Relaxed surfaces of MnPt3 (Pm-3m)

Miller indices refer to the conventional cell with roughly a = 3.9 Å. A slab's termination, or an adsorbate's site, needn't be the most stable one. Unless it was free, the lattice is the bulk crystal's, which may come from another functional.

A (111) slab (4 Mn and 12 Pt atoms, net moment 18.1 μB), relaxed in RPBE:
16
Lattice="5.5928 0 0 2.7964 4.8435 0 0 0 21.1298" pbc="T T F"
Mn 0 0 7.108
Pt 4.208 2.43 7.159
Pt 6.978 2.43 7.159
Pt 5.593 4.828 7.159
Pt 1.397 0.807 9.438
Pt 4.196 0.807 9.438
Pt 2.796 3.23 9.438
Mn 5.593 3.229 9.381
Mn 2.796 1.615 11.749
Pt 5.593 1.613 11.692
Pt 4.193 4.037 11.692
Pt 6.992 4.037 11.692
Mn 0 0 14.022
Pt 2.796 0.016 13.971
Pt 1.412 2.414 13.971
Pt 4.181 2.414 13.971

A (111) slab with H added as an adsorbate (1 H, 4 Mn and 12 Pt atoms, net moment 17.6 μB), relaxed in RPBE with the first 8 atoms held:
17
Lattice="5.5928 0 0 2.7964 4.8435 0 0 0 21.1298" pbc="T T F"
Mn 0 0 5.858
Pt 4.208 2.43 5.909
Pt 6.978 2.43 5.909
Pt 5.593 4.828 5.909
Mn 5.593 3.229 8.131
Pt 1.397 0.807 8.188
Pt 4.196 0.807 8.188
Pt 2.796 3.23 8.188
Pt 5.589 1.621 10.433
Pt 6.985 4.04 10.434
Mn 2.8 1.615 10.511
Pt 4.194 4.039 10.457
Mn 0.006 0 12.735
Pt 1.399 2.424 12.704
Pt 2.768 0.009 12.769
Pt 4.174 2.446 12.769
H 3.769 1.056 13.809

A (111) slab with H added as an adsorbate (1 H, 4 Mn and 12 Pt atoms, net moment 17.6 μB), relaxed in RPBE with the first 8 atoms held:
17
Lattice="5.5928 0 0 2.7964 4.8435 0 0 0 21.1298" pbc="T T F"
Mn 0 0 5.858
Pt 4.208 2.43 5.909
Pt 6.978 2.43 5.909
Pt 5.593 4.828 5.909
Mn 5.593 3.229 8.131
Pt 1.397 0.807 8.188
Pt 4.196 0.807 8.188
Pt 2.796 3.23 8.188
Pt 5.593 1.617 10.446
Pt 4.197 4.035 10.446
Pt 6.989 4.035 10.446
Mn 2.796 1.615 10.48
Mn 0 0 12.753
Pt 2.796 0.059 12.758
Pt 1.449 2.392 12.758
Pt 4.144 2.392 12.758
H 5.593 3.229 13.534

A (111) slab with H added as an adsorbate (1 H, 4 Mn and 12 Pt atoms, net moment 17.6 μB), relaxed in RPBE with the first 8 atoms held:
17
Lattice="5.5928 0 0 2.7964 4.8435 0 0 0 21.1298" pbc="T T F"
Mn 0 0 5.858
Pt 4.208 2.43 5.909
Pt 6.978 2.43 5.909
Pt 5.593 4.828 5.909
Mn 5.593 3.229 8.131
Pt 1.397 0.807 8.188
Pt 4.196 0.807 8.188
Pt 2.796 3.23 8.188
Pt 5.593 1.617 10.44
Pt 4.197 4.035 10.44
Pt 6.989 4.035 10.44
Mn 2.796 1.615 10.517
Mn 0 0 12.729
Pt 4.201 2.425 12.759
Pt 6.985 2.425 12.759
Pt 5.593 4.836 12.759
H 2.796 1.615 13.688
